Relaxed point defects in Li8Ge2TeSe7 (P21/m)

Each is one defect in a periodic cell, named by the atoms that it adds and removes. Nearby atoms may have rearranged, and its site needn't be the most stable one. Unless it was free, the lattice is the bulk crystal's, which may come from another functional.

Se in place of one Ge atom (Ge7Li32Se29Te4, charge +2), loosely relaxed in r2SCAN+rVV10:
72
Lattice="0.0425 8.2019 -6.5984 0.0425 -8.2019 -6.5984 -14.7092 0 0.0455" pbc="T T T"
Li 0.052 0.056 -13.11
Li -2.46 -0.037 -11.939
Se -12.354 -0.081 -11.694
Se -8.24 -2.07 -11.38
Li -9.917 -0.082 -11.285
Se -4.887 -0.132 -11.251
Se -1.231 2.052 -11.265
Ge -13.314 -2.056 -10.826
Li -13.377 2.051 -10.62
Li -7.271 -0.108 -9.932
Li -7.508 -3.761 -9.631
Li -1.197 -2.065 -9.075
Li -4.494 -4.14 -8.957
Ge -1.21 2.051 -8.906
Li -4.505 -0.01 -8.749
Li -4.506 4.109 -8.747
Se -9.724 0.101 -8.593
Se -9.722 3.999 -8.593
Se -13.36 -2.046 -8.472
Se -6.538 2.049 -8.541
Se -9.838 -4.112 -8.375
Te -6.009 -2.098 -8.068
Te -6.008 6.198 -8.069
Se -13.712 -6.151 -8.035
Se -2.246 -4.208 -7.984
Se -2.186 0.108 -7.999
Se -13.68 2.05 -8.044
Se -2.186 3.995 -7.999
Li -12.157 0.004 -7.765
Li -12.157 4.097 -7.768
Ge -8.865 -6.151 -7.718
Li -12.221 -4.097 -7.704
Se -8.759 2.05 -7.639
Li -8.745 -2.007 -7.29
Li -8.744 6.109 -7.288
Li 0.009 -4.16 -6.508
Li -14.656 0.031 -6.505
Li -14.655 4.074 -6.507
Li -5.682 2.05 -6.015
Li -5.683 -6.15 -5.639
Ge -5.986 -2.04 -5.515
Ge -5.986 6.142 -5.518
Li -2.47 -0.029 -5.375
Li -2.47 4.131 -5.374
Li -2.503 -4.061 -5.34
Te -8.363 -6.151 -5.229
Se -12.396 -4.017 -5.096
Se -0.889 -2.044 -5.074
Se -12.362 -0.087 -5.137
Se -12.362 4.19 -5.139
Se -0.889 6.147 -5.074
Se -8.283 -2.031 -4.781
Se -4.911 -0.088 -4.812
Se -4.912 4.189 -4.811
Li -9.959 -4.019 -4.687
Se -4.929 -3.968 -4.652
Te -8.146 2.049 -4.696
Se -1.268 2.051 -4.648
Li -10.029 -0.019 -4.311
Li -10.029 4.117 -4.313
Ge -13.357 -2.042 -4.227
Li -13.411 2.053 -4.03
Li -7.314 -3.994 -3.334
Li -7.555 -0.342 -3.027
Li -1.24 -2.035 -2.477
Li -4.538 0.04 -2.36
Se -6.849 2.049 -2.416
Ge -1.285 2.05 -2.287
Se -13.401 -2.054 -1.874
Se -9.881 0.011 -1.775
Se -2.289 0.108 -1.386
Li -12.263 -0.003 -1.103

Se in place of one Ge atom (Ge7Li32Se29Te4, charge +1, atomic moments summing to 0.6 μB), loosely relaxed in r2SCAN+rVV10:
72
Lattice="0.0425 8.2019 -6.5984 0.0425 -8.2019 -6.5984 -14.7092 0 0.0455" pbc="T T T"
Li 0.064 0.047 -13.14
Li -2.5 0.013 -11.982
Se -12.359 -0.108 -11.717
Se -8.205 -2.052 -11.355
Se -4.951 -0.04 -11.376
Se -1.195 2.051 -11.275
Li -9.984 -0.16 -11.032
Ge -13.362 -2.052 -10.828
Li -13.344 2.051 -10.64
Li -7.265 -0.009 -9.947
Li -7.316 -3.942 -9.767
Li -1.227 -2.055 -9.086
Li -4.511 0.071 -8.872
Ge -1.206 2.051 -8.913
Li -4.512 4.031 -8.871
Li -4.593 -4.244 -8.763
Se -13.389 -2.05 -8.472
Se -6.325 2.05 -8.492
Se -9.711 -4.166 -8.449
Se -9.717 -0.037 -8.435
Se -9.717 4.138 -8.435
Te -5.968 -2.026 -8.099
Se -13.677 2.051 -8.054
Te -5.968 6.127 -8.097
Se -13.687 -6.151 -8.049
Se -2.225 -4.212 -8.016
Se -2.207 0.114 -8.016
Se -2.207 3.988 -8.016
Li -12.128 -4.085 -7.752
Li -12.148 -0.013 -7.739
Li -12.148 4.114 -7.74
Ge -8.726 -6.152 -7.64
Se -8.664 2.051 -7.64
Li -8.666 -2.115 -7.282
Li -8.666 6.217 -7.282
Li 0.032 0.018 -6.563
Li 0.032 4.085 -6.564
Li 0.021 -4.148 -6.541
Li -5.984 -6.152 -5.935
Li -5.748 2.051 -5.91
Ge -5.97 -2.043 -5.538
Ge -5.97 6.144 -5.54
Li -2.543 -4.114 -5.384
Li -2.522 -0.007 -5.367
Li -2.522 4.109 -5.367
Te -8.659 -6.151 -5.085
Se -12.401 -3.993 -5.119
Se -0.937 -2.054 -5.08
Se -12.405 -0.098 -5.118
Se -12.405 4.2 -5.119
Se -0.938 6.156 -5.08
Te -8.456 2.051 -5.001
Se -4.994 -4.061 -4.777
Se -8.248 -2.049 -4.757
Se -4.945 -0.101 -4.704
Se -1.25 2.051 -4.669
Se -4.945 4.202 -4.704
Li -10.027 -3.941 -4.433
Li -10.018 -0.114 -4.411
Li -10.018 4.215 -4.411
Ge -13.405 -2.049 -4.23
Li -13.404 2.051 -4.035
Li -7.308 -4.091 -3.347
Li -7.358 -0.159 -3.168
Li -1.269 -2.045 -2.488
Ge -1.262 2.05 -2.308
Li -4.636 0.143 -2.165
Se -6.553 2.05 -1.965
Se -13.432 -2.05 -1.873
Se -9.754 0.065 -1.851
Se -2.268 0.112 -1.418
Li -12.17 -0.015 -1.153

Te in place of one Li atom (Ge8Li31Se28Te5, charge +1), loosely relaxed in r2SCAN+rVV10:
72
Lattice="0.0425 8.2019 -6.5984 0.0425 -8.2019 -6.5984 -14.7092 0 0.0455" pbc="T T T"
Li -0.006 0.061 -13.12
Li -2.569 -0.086 -11.966
Se -12.369 -0.153 -11.62
Se -8.192 -1.988 -11.255
Se -4.968 -0.017 -11.34
Se -1.322 1.933 -11.209
Li -9.989 -0.134 -10.878
Ge -13.406 -2.103 -10.803
Li -13.571 1.814 -10.547
Li -7.225 -4.064 -9.881
Li -7.243 0.066 -9.854
Li -1.303 -2.072 -9.17
Li -12.194 -4.286 -8.898
Ge -1.446 1.933 -8.855
Li -4.623 -4.259 -8.759
Li -4.595 0.134 -8.819
Li -4.647 4.051 -8.817
Te -11.56 3.566 -8.596
Se -13.381 -2.072 -8.413
Se -9.577 0.221 -8.368
Se -6.203 2.056 -8.369
Se -9.091 4.258 -8.385
Se -9.731 -4.071 -8.268
Se -2.26 -4.211 -8.059
Te -5.918 -2.034 -8.111
Te -6.028 6.208 -8.071
Se -13.723 -6.098 -7.977
Se -13.946 1.889 -7.965
Se -2.332 3.927 -7.984
Se -2.329 -0.053 -7.949
Li -12.059 0.029 -7.798
Ge -8.684 -6.11 -7.594
Ge -8.403 2.094 -7.538
Li -8.53 -1.872 -7.409
Li -8.672 6.492 -7.135
Li 0.038 -3.879 -6.997
Li -14.511 4.253 -6.825
Li 0.022 -0.289 -6.663
Li -5.981 -6.118 -5.859
Li -5.812 2.078 -5.812
Li -9.938 -3.769 -5.625
Ge -5.946 -2.004 -5.563
Li -2.535 -4.233 -5.456
Ge -5.976 6.185 -5.524
Li -2.499 3.989 -5.385
Li -2.541 -0.112 -5.323
Se -0.873 -2.224 -5.098
Se -12.39 -0.23 -5.091
Se -0.943 6.081 -5.113
Te -8.74 -6.134 -5.045
Te -8.604 2.107 -5.002
Se -12.379 4.131 -4.953
Se -4.955 -4.002 -4.765
Se -8.231 -2.021 -4.817
Se -4.962 -0.062 -4.669
Se -4.945 4.231 -4.702
Se -1.265 1.936 -4.624
Se -12.24 -4.107 -4.406
Li -9.988 -0.13 -4.423
Li -9.953 4.356 -4.366
Li -13.49 1.887 -4.106
Ge -13.488 -1.983 -3.975
Li -7.261 -4.195 -3.599
Li -7.334 0.034 -3.29
Li -1.497 -2.049 -2.498
Ge -1.307 2.01 -2.28
Li -4.72 0.204 -2.108
Se -9.778 0.17 -1.861
Se -6.479 2.1 -1.787
Se -13.762 -1.796 -1.69
Se -2.373 0.127 -1.362
Li -12.167 0.036 -1.041

Te in place of one Li atom (Ge8Li31Se28Te5, charge +3), loosely relaxed in r2SCAN+rVV10:
72
Lattice="0.0425 8.2019 -6.5984 0.0425 -8.2019 -6.5984 -14.7092 0 0.0455" pbc="T T T"
Li -2.427 -0.031 -11.977
Se -12.187 -0.125 -11.916
Te -8.654 1.902 -11.555
Se -4.92 -0.068 -11.305
Se -1.19 2.036 -11.293
Se -8.266 -2.052 -11.001
Ge -13.213 -2.048 -10.984
Li -13.331 1.967 -10.686
Li -10.149 -0.111 -10.576
Li -7.217 -4.208 -9.722
Li -7.216 0.103 -9.721
Li -1.035 -2.049 -9.087
Ge -1.237 2.047 -8.931
Li -4.498 -4.285 -8.742
Li -4.497 0.183 -8.742
Se -9.735 3.923 -8.688
Li -4.64 3.999 -8.685
Se -13.134 -2.05 -8.637
Se -6.37 2.113 -8.313
Se -13.709 -6.138 -8.074
Se -9.656 -4.241 -8.131
Te -5.853 -2.051 -8.081
Se -9.657 0.135 -8.134
Se -13.709 2.039 -8.073
Se -2.161 -4.178 -8.031
Se -2.161 0.079 -8.03
Li -12.209 4.021 -8.011
Se -2.244 4.004 -8.031
Te -6.625 6.15 -7.853
Li -12.188 -4.139 -7.691
Li -12.19 0.039 -7.693
Ge -8.582 -6.24 -7.48
Ge -8.583 2.135 -7.485
Li -8.455 -2.053 -7.401
Te -9.338 6.152 -7.115
Li -14.659 4.123 -6.615
Li -0.001 -4.251 -6.412
Li -0.001 0.154 -6.41
Li -5.909 -6.121 -5.774
Li -5.913 2.02 -5.775
Ge -5.934 -2.05 -5.527
Li -2.547 -4.117 -5.382
Li -9.921 -3.87 -5.42
Li -9.923 -0.234 -5.432
Li -2.547 0.019 -5.382
Li -2.47 4.133 -5.378
Se -12.228 4.231 -5.319
Ge -6.024 6.151 -5.282
Se -12.377 -4.015 -5.065
Se -0.919 -2.049 -5.108
Se -12.377 -0.085 -5.064
Se -0.82 6.152 -5.122
Te -8.703 2.197 -4.957
Se -8.204 -2.05 -4.747
Se -1.231 2.067 -4.694
Se -4.964 4.167 -4.707
Se -4.975 -4.007 -4.639
Se -4.975 -0.092 -4.64
Ge -13.399 -2.05 -4.251
Li -13.372 2.136 -4.088
Li -10.195 4.21 -3.973
Li -7.33 -4.255 -3.52
Li -7.331 0.155 -3.522
Li -1.273 -2.05 -2.53
Ge -1.279 2.056 -2.332
Li -4.682 0.102 -2.089
Se -9.778 0.178 -2.091
Se -13.392 -2.049 -1.887
Se -6.413 1.987 -1.714
Li -12.251 0.082 -1.413
Se -2.286 0.098 -1.433
Li -14.7 -0.021 -0.017

Te in place of one Li atom (Ge8Li31Se28Te5, charge -1), loosely relaxed in r2SCAN+rVV10:
72
Lattice="0.0425 8.2019 -6.5984 0.0425 -8.2019 -6.5984 -14.7092 0 0.0455" pbc="T T T"
Li -2.501 0.062 -11.998
Se -12.331 -0.113 -11.661
Se -4.906 0.026 -11.299
Se -8.079 -1.963 -11.2
Se -1.179 2.066 -11.24
Li -9.915 -0.17 -10.918
Ge -13.377 -2.038 -10.781
Li -13.34 2.081 -10.618
Li -7.301 -4.06 -9.872
Li -7.243 0.062 -9.883
Li -1.267 -2.013 -9.083
Ge -1.247 2.045 -8.874
Li -4.567 -4.22 -8.824
Li -4.664 0.316 -8.743
Se -10.404 2.857 -8.665
Li -4.621 3.969 -8.707
Se -9.603 -4.292 -8.549
Se -13.426 -2.03 -8.412
Se -9.562 -0.44 -8.322
Se -6.548 2.134 -8.347
Te -9.699 5.301 -8.164
Te -5.802 -2.001 -8.063
Te -5.746 6.284 -8.093
Se -13.608 -6.155 -8.014
Se -2.194 -4.194 -8.04
Se -2.279 0.113 -8.012
Se -13.728 2.063 -8.039
Se -2.271 3.961 -7.965
Li -11.99 -4.048 -7.752
Li -12.005 -0.026 -7.717
Ge -8.572 -6.132 -7.552
Li -12.258 4.293 -7.59
Ge -8.749 1.613 -7.53
Li -8.483 -2.405 -7.288
Li -14.619 -4.023 -6.608
Li -14.657 -0.022 -6.581
Li -0.023 3.981 -6.406
Li -5.954 -6.044 -5.771
Li -6.11 2.175 -5.795
Ge -5.983 6.265 -5.572
Ge -5.871 -1.952 -5.528
Li -9.88 4.691 -5.467
Li -2.534 -4.133 -5.417
Li -2.544 0.088 -5.386
Li -2.588 4.071 -5.341
Se -12.418 -3.942 -5.071
Se -0.991 -2.025 -5.103
Se -12.395 -0.115 -5.061
Se -0.951 6.165 -5.061
Te -8.704 -6.05 -5.012
Te -8.872 2.152 -5.047
Se -12.381 4.225 -5.008
Se -8.134 -1.962 -4.794
Se -4.917 -3.942 -4.653
Se -4.966 0.086 -4.724
Se -1.161 2.076 -4.658
Se -5.005 4.243 -4.746
Li -10.028 -3.752 -4.291
Li -10.001 -0.179 -4.28
Ge -13.476 -2.023 -4.187
Li -13.302 2.033 -3.979
Li -7.283 0.033 -3.179
Li -7.33 -3.776 -3.033
Li -1.463 -2.061 -2.515
Ge -1.175 2.079 -2.286
Li -4.601 0.334 -2.185
Se -13.692 -2.002 -1.834
Se -9.581 0.087 -1.778
Se -6.339 2.135 -1.729
Se -2.257 0.176 -1.429
Li -11.981 -0.266 -1.069
Li -14.669 -0.032 -0.016

Te in place of one Li atom (Ge8Li31Se28Te5, charge -3), loosely relaxed in r2SCAN+rVV10:
72
Lattice="0.0425 8.2019 -6.5984 0.0425 -8.2019 -6.5984 -14.7092 0 0.0455" pbc="T T T"
Li -2.494 0.076 -12.053
Se -12.399 -0.196 -11.701
Se -4.865 0.056 -11.285
Se -1.111 2.023 -11.239
Se -8.029 -1.927 -11.074
Li -9.903 -0.114 -11.054
Ge -13.465 -2.091 -10.794
Li -13.242 2.043 -10.613
Li -7.381 0.276 -9.766
Li -7.611 4.11 -9.799
Se -10.285 4.134 -9.381
Li -1.372 -2.037 -9.145
Ge -1.195 2.008 -8.885
Li -4.607 -4.159 -8.838
Li -4.68 0.411 -8.731
Li -4.703 3.909 -8.731
Se -9.712 0.05 -8.501
Se -13.547 -2.045 -8.429
Se -6.438 2.182 -8.295
Se -6.199 -5.97 -8.236
Se -9.677 -3.829 -8.235
Se -13.647 -6.232 -8.104
Se -2.228 -4.229 -8.066
Li -12.131 -4.115 -8.065
Te -5.696 6.272 -8.073
Te -5.814 -1.915 -8.044
Se -2.267 0.096 -8.023
Se -13.661 1.974 -8.014
Se -2.253 3.932 -8.031
Ge -8.659 -6.049 -7.746
Li -11.984 -0.172 -7.674
Li -12.08 4.124 -7.674
Ge -8.917 2.218 -7.503
Li -8.504 -1.755 -7.335
Te -9.48 5.302 -7.213
Li -14.663 -3.998 -6.77
Li -14.657 -0.08 -6.582
Li 0.002 3.975 -6.514
Li -6.209 2.12 -5.76
Li -5.996 -6.011 -5.736
Li -9.959 -3.704 -5.531
Ge -5.863 -1.948 -5.499
Ge -5.943 6.288 -5.544
Li -2.501 -4.177 -5.416
Li -2.566 0.043 -5.401
Li -2.624 4.019 -5.444
Se -12.56 -4.06 -5.326
Te -8.691 -6.046 -5.116
Se -0.995 -2.049 -5.091
Se -1.02 6.125 -5.117
Se -12.313 -0.244 -5.04
Se -12.489 4.131 -4.932
Se -4.853 -3.927 -4.672
Se -8.107 -2.018 -4.745
Se -4.933 0.084 -4.689
Te -8.77 1.942 -4.657
Se -1.198 2.039 -4.718
Se -4.988 4.24 -4.746
Ge -13.437 -2.164 -4.257
Li -9.982 4.344 -4.269
Li -13.371 1.881 -4.038
Li -9.975 -0.356 -3.93
Li -7.323 4.047 -3.24
Li -7.28 0.08 -3.062
Li -1.417 -2.096 -2.532
Ge -1.203 2.056 -2.344
Li -4.629 0.381 -2.149
Se -13.607 -2.175 -1.875
Se -9.415 -0.208 -1.451
Se -2.245 0.134 -1.474
Li -11.657 -0.935 -0.807
Li -14.586 -0.15 -0.186

Te in place of one Li atom (Ge8Li31Se28Te5, charge +2, atomic moments summing to 0.6 μB), loosely relaxed in r2SCAN+rVV10:
72
Lattice="0.0425 8.2019 -6.5984 0.0425 -8.2019 -6.5984 -14.7092 0 0.0455" pbc="T T T"
Li -0.001 0.116 -13.036
Li -2.566 -0.068 -11.989
Se -12.356 -0.15 -11.66
Se -4.962 -0.009 -11.35
Se -8.186 -1.977 -11.227
Se -1.247 1.934 -11.243
Li -9.984 -0.151 -10.898
Ge -13.411 -2.085 -10.85
Li -13.495 1.854 -10.565
Li -7.252 0.103 -9.875
Li -7.237 -4.049 -9.835
Li -1.301 -2.112 -9.186
Li -12.158 -4.295 -8.888
Ge -1.388 1.906 -8.889
Li -4.587 0.19 -8.817
Li -4.657 4.021 -8.813
Li -4.643 -4.258 -8.737
Se -13.378 -2.108 -8.468
Se -9.676 0.307 -8.383
Se -6.299 2.084 -8.379
Se -9.722 -4.049 -8.269
Te -11.655 3.986 -8.31
Se -9.118 4.313 -8.339
Se -2.25 -4.266 -8.1
Te -5.902 -1.996 -8.103
Te -6.036 6.178 -8.062
Se -13.681 -6.133 -8.05
Se -2.286 -0.069 -7.992
Se -13.866 1.917 -7.987
Se -2.328 3.863 -7.985
Li -12.093 -0.037 -7.758
Ge -8.691 -6.101 -7.591
Ge -8.475 2.112 -7.487
Li -8.542 -1.799 -7.433
Li -8.639 6.563 -7.096
Li 0.043 -3.93 -7.03
Li 0.004 -0.232 -6.622
Li -0.016 4.064 -6.648
Li -6.002 -6.115 -5.854
Li -5.849 2.065 -5.806
Li -9.906 -3.739 -5.637
Ge -5.925 -1.994 -5.561
Li -2.551 -4.29 -5.506
Ge -5.976 6.182 -5.511
Li -2.568 -0.082 -5.378
Li -2.574 3.971 -5.349
Se -0.872 -2.251 -5.132
Se -12.371 -0.264 -5.102
Se -0.955 6.069 -5.13
Te -8.771 -6.126 -5.035
Te -8.632 2.102 -4.978
Se -12.351 4.15 -5.029
Se -4.946 -4.004 -4.764
Se -8.209 -2.018 -4.821
Se -1.224 1.935 -4.691
Se -4.982 4.213 -4.683
Se -4.954 -0.055 -4.646
Li -9.966 -0.162 -4.417
Se -12.17 -4.078 -4.323
Li -9.931 4.369 -4.339
Ge -13.486 -2.025 -4.055
Li -13.445 1.869 -4.147
Li -7.269 -4.194 -3.63
Li -7.313 0.021 -3.267
Li -1.567 -2.179 -2.566
Ge -1.271 1.978 -2.337
Li -4.681 0.178 -2.061
Se -9.778 0.171 -1.862
Se -6.488 2.092 -1.778
Se -13.741 -1.89 -1.712
Se -2.275 0.065 -1.414
Li -12.158 0.022 -1.055

Te in place of one Li atom (Ge8Li31Se28Te5, charge -2, atomic moments summing to 0.6 μB), relaxed in r2SCAN+rVV10:
72
Lattice="0.0425 8.2019 -6.5984 0.0425 -8.2019 -6.5984 -14.7092 0 0.0455" pbc="T T T"
Li -2.463 0.083 -12.043
Se -12.405 -0.195 -11.691
Se -4.865 0.07 -11.327
Se -8.038 -1.862 -11.164
Se -1.125 2.05 -11.221
Li -9.931 -0.099 -11.084
Ge -13.488 -2.075 -10.751
Li -13.278 2.05 -10.607
Li -7.28 -4.046 -9.902
Li -7.271 0.238 -9.892
Li -7.495 4.233 -9.726
Li -1.382 -2.041 -9.099
Se -10.179 3.557 -8.976
Li -4.604 -4.153 -8.851
Ge -1.2 2.023 -8.866
Li -4.65 0.39 -8.766
Li -4.647 3.933 -8.744
Se -9.718 -0.174 -8.54
Se -6.284 -5.971 -8.366
Se -13.558 -2.044 -8.386
Se -6.44 2.167 -8.355
Se -9.656 -3.919 -8.315
Te -5.833 -1.924 -8.071
Te -5.73 6.269 -8.127
Se -13.673 -6.21 -8.04
Se -2.258 -4.226 -8.012
Li -12.147 -4.116 -8.005
Se -2.275 0.113 -7.997
Se -13.672 2.003 -8.007
Se -2.242 3.953 -8.001
Ge -8.618 -5.998 -7.663
Li -12.05 -0.119 -7.713
Ge -8.859 1.901 -7.627
Li -12.082 4.143 -7.462
Li -8.467 -1.903 -7.351
Te -9.449 5.268 -7.123
Li -14.654 -4.056 -6.642
Li 0.036 -0.048 -6.605
Li -0.028 3.948 -6.438
Li -5.958 -6.026 -5.832
Li -6.157 2.161 -5.813
Ge -5.932 6.304 -5.602
Li -9.937 -3.705 -5.544
Ge -5.917 -1.963 -5.516
Li -2.535 -4.159 -5.366
Li -2.58 0.03 -5.363
Li -2.624 4.044 -5.406
Se -12.448 -4.018 -5.201
Te -8.658 -6.018 -5.098
Se -0.972 -2.057 -5.056
Se -12.367 -0.188 -5.066
Se -1.034 6.139 -5.082
Te -8.819 2.066 -4.893
Se -12.539 4.122 -4.864
Se -8.199 -1.984 -4.767
Se -5.004 4.262 -4.761
Se -4.936 -3.948 -4.685
Se -4.991 0.068 -4.714
Se -1.243 2.046 -4.671
Li -10.029 4.438 -4.438
Ge -13.42 -2.121 -4.218
Li -10.017 -0.171 -4.111
Li -13.422 1.883 -3.972
Li -7.288 0.055 -3.143
Li -1.357 -2.097 -2.489
Ge -1.224 2.066 -2.294
Li -4.628 0.359 -2.169
Se -13.526 -2.15 -1.847
Se -9.455 0.101 -1.664
Se -2.256 0.124 -1.457
Li -11.527 -0.955 -0.777
Li -14.552 -0.184 -0.219

Te in place of one Ge atom (Ge7Li32Se28Te5, charge +2), loosely relaxed in r2SCAN+rVV10:
72
Lattice="0.0425 8.2019 -6.5984 0.0425 -8.2019 -6.5984 -14.7092 0 0.0455" pbc="T T T"
Li 0.059 0.023 -13.142
Li -2.46 -0.029 -11.96
Se -12.368 -0.094 -11.696
Se -8.229 -2.091 -11.394
Li -9.941 -0.134 -11.275
Se -4.906 -0.116 -11.321
Se -1.233 2.052 -11.263
Ge -13.325 -2.07 -10.824
Li -13.384 2.051 -10.629
Li -7.269 -0.101 -9.97
Li -7.464 -3.763 -9.616
Li -1.214 -2.053 -9.08
Li -4.517 -4.153 -8.901
Ge -1.212 2.05 -8.906
Li -4.492 0.023 -8.829
Li -4.49 4.075 -8.831
Se -9.773 -0.026 -8.609
Se -6.45 2.05 -8.55
Se -9.772 4.126 -8.61
Se -13.388 -2.07 -8.473
Se -9.807 -4.121 -8.367
Te -5.987 -2.049 -8.078
Te -5.988 6.15 -8.093
Se -13.703 -6.152 -8.034
Se -2.239 -4.21 -7.998
Se -2.2 0.112 -7.996
Se -13.68 2.05 -8.045
Se -2.199 3.989 -7.996
Li -12.195 -0.03 -7.762
Li -12.194 4.13 -7.764
Ge -8.844 -6.151 -7.676
Li -12.201 -4.096 -7.704
Te -8.793 2.05 -7.556
Li -8.719 -2.04 -7.294
Li -8.718 6.143 -7.294
Li 0.016 -4.123 -6.545
Li 0.033 0.084 -6.502
Li 0.034 4.02 -6.503
Li -5.596 2.049 -6.022
Li -5.779 -6.149 -5.697
Ge -5.976 -2.016 -5.539
Ge -5.974 6.118 -5.532
Li -2.503 -4.071 -5.361
Li -2.481 -0.028 -5.366
Li -2.481 4.13 -5.364
Te -8.449 -6.153 -5.164
Se -12.41 -4.006 -5.099
Se -0.897 -2.037 -5.081
Se -12.358 -0.08 -5.136
Se -12.357 4.182 -5.137
Se -0.897 6.139 -5.081
Se -8.269 -2.01 -4.795
Se -4.907 -0.091 -4.772
Se -4.907 4.186 -4.77
Li -9.982 -3.967 -4.679
Se -4.949 -3.979 -4.724
Se -1.259 2.05 -4.655
Te -8.1 2.051 -4.644
Li -10.022 -0.019 -4.301
Li -10.021 4.117 -4.299
Ge -13.368 -2.03 -4.226
Li -13.399 2.052 -4.019
Li -7.313 -4.002 -3.375
Li -7.511 -0.335 -3.017
Li -1.257 -2.048 -2.481
Li -4.559 0.056 -2.305
Se -6.777 2.05 -2.281
Ge -1.272 2.051 -2.29
Se -13.43 -2.031 -1.874
Se -9.851 0.021 -1.769
Se -2.281 0.109 -1.4
Li -12.244 -0.006 -1.104

Te in place of one Ge atom (Ge7Li32Se28Te5, charge +1, atomic moments summing to 0.7 μB), loosely relaxed in r2SCAN+rVV10:
72
Lattice="0.0425 8.2019 -6.5984 0.0425 -8.2019 -6.5984 -14.7092 0 0.0455" pbc="T T T"
Li -2.489 0.018 -12.007
Se -12.376 -0.114 -11.726
Se -8.184 -2.071 -11.361
Se -4.938 -0.063 -11.387
Se -1.191 2.051 -11.285
Li -9.992 -0.211 -11.083
Ge -13.381 -2.055 -10.839
Li -13.346 2.051 -10.658
Li -7.242 -0.034 -9.966
Li -7.275 -3.972 -9.759
Li -1.254 -2.052 -9.109
Li -4.49 0.087 -8.89
Ge -1.198 2.051 -8.926
Li -4.49 4.014 -8.891
Li -4.599 -4.265 -8.714
Se -13.428 -2.076 -8.483
Se -9.782 -0.226 -8.498
Se -6.278 2.051 -8.465
Se -9.782 4.327 -8.498
Se -9.674 -4.175 -8.406
Se -13.675 -6.151 -8.06
Te -5.933 -2.01 -8.093
Se -13.664 2.051 -8.065
Te -5.934 6.111 -8.095
Se -2.218 -4.217 -8.039
Se -2.199 0.118 -8.021
Se -2.199 3.984 -8.021
Li -12.113 -4.078 -7.758
Li -12.185 -0.06 -7.748
Te -8.756 2.05 -7.667
Li -12.185 4.161 -7.748
Ge -8.682 -6.152 -7.597
Li -8.613 -2.149 -7.274
Li -8.613 6.251 -7.273
Li 0.03 -8.189 -6.592
Li 0.03 -4.113 -6.592
Li 0.015 0.062 -6.528
Li 0.015 4.041 -6.529
Li -5.989 -6.151 -5.877
Li -5.809 2.05 -5.864
Ge -5.953 -2.017 -5.543
Ge -5.952 6.118 -5.542
Li -2.532 -4.119 -5.409
Li -2.542 0.013 -5.376
Li -2.542 4.089 -5.376
Se -12.419 -3.987 -5.128
Se -0.953 -2.044 -5.1
Se -12.399 -0.103 -5.122
Se -12.399 4.204 -5.122
Se -0.953 6.145 -5.101
Te -8.68 -6.151 -5.027
Te -8.558 2.051 -4.907
Se -4.981 -4.037 -4.788
Se -8.227 -2.03 -4.763
Se -4.959 -0.072 -4.679
Se -1.228 2.051 -4.689
Se -4.959 4.172 -4.679
Li -10.034 -3.89 -4.485
Li -10.034 -0.168 -4.36
Li -10.034 4.269 -4.359
Ge -13.424 -2.046 -4.24
Li -13.383 2.051 -4.039
Li -7.285 -4.067 -3.368
Li -7.317 -0.128 -3.162
Li -1.296 -2.048 -2.511
Ge -1.246 2.051 -2.324
Li -4.642 0.164 -2.116
Se -13.471 -2.024 -1.885
Se -6.49 2.05 -1.85
Se -9.716 0.073 -1.808
Se -2.261 0.116 -1.44
Li -12.156 -0.023 -1.159

Li in place of one Se atom (Ge8Li33Se27Te4, charge +3), loosely relaxed in r2SCAN+rVV10:
72
Lattice="0.0425 8.2019 -6.5984 0.0425 -8.2019 -6.5984 -14.7092 0 0.0455" pbc="T T T"
Li -2.506 0.057 -12.137
Se -12.452 -0.118 -11.783
Se -4.995 -0.07 -11.436
Se -1.181 2.052 -11.411
Se -8.284 -2.083 -11.325
Li -10.086 -0.185 -11.14
Ge -13.426 -2.062 -10.883
Li -13.346 2.051 -10.705
Li -7.355 -0.04 -10.088
Li -3.673 -1.68 -9.826
Li -7.329 -3.775 -9.541
Ge -1.193 2.052 -9.062
Li -1.052 -2.035 -8.976
Li -4.055 2.058 -8.799
Se -13.332 -2.079 -8.525
Se -9.683 0.062 -8.499
Se -9.684 4.036 -8.498
Se -9.671 -4.165 -8.36
Se -2.4 0.16 -8.217
Se -2.394 3.947 -8.216
Se -13.797 -6.151 -8.133
Se -2.28 -4.173 -8.12
Li -4.791 -4.144 -8.144
Se -13.737 2.051 -8.076
Te -5.978 -1.621 -8.015
Te -5.979 5.72 -8.011
Li -12.145 -4.148 -7.809
Li -12.19 -0.033 -7.781
Li -12.19 4.134 -7.781
Ge -8.697 -6.154 -7.578
Ge -9.271 2.051 -7.466
Li -8.743 -2.019 -7.241
Li -8.744 6.116 -7.241
Li -0.003 -4.108 -6.634
Li -0.035 0.16 -6.435
Li -0.036 3.943 -6.436
Li -6.057 -6.152 -5.85
Li -2.669 0.032 -5.568
Li -2.669 4.071 -5.567
Li -2.549 -4.156 -5.54
Ge -6.065 -1.974 -5.5
Ge -6.065 6.072 -5.505
Se -12.494 -3.982 -5.186
Se -12.444 -0.097 -5.168
Se -12.444 4.199 -5.168
Te -8.576 2.049 -5.094
Te -8.702 -6.152 -5.01
Se -1.063 -2.026 -5.043
Se -1.064 6.129 -5.043
Se -5.036 -4.034 -4.835
Se -1.337 2.051 -4.795
Se -8.327 -2.02 -4.726
Li -5.834 2.05 -4.582
Li -10.128 -3.919 -4.54
Se -4.873 -0.294 -4.36
Se -4.874 4.394 -4.36
Ge -13.468 -2.038 -4.284
Li -10.093 -0.109 -4.299
Li -10.092 4.208 -4.3
Li -13.451 2.051 -4.084
Li -7.398 -4.062 -3.487
Li -3.714 -2.42 -3.227
Li -7.372 -0.329 -2.942
Li -1.093 -2.061 -2.378
Ge -1.351 2.051 -2.42
Se -13.373 -2.021 -1.927
Se -9.714 0.06 -1.761
Se -6.479 2.049 -1.827
Li -4.833 0.04 -1.542
Se -2.323 0.074 -1.521
Li -12.188 0.048 -1.209
Li -0.046 0.009 -0.034
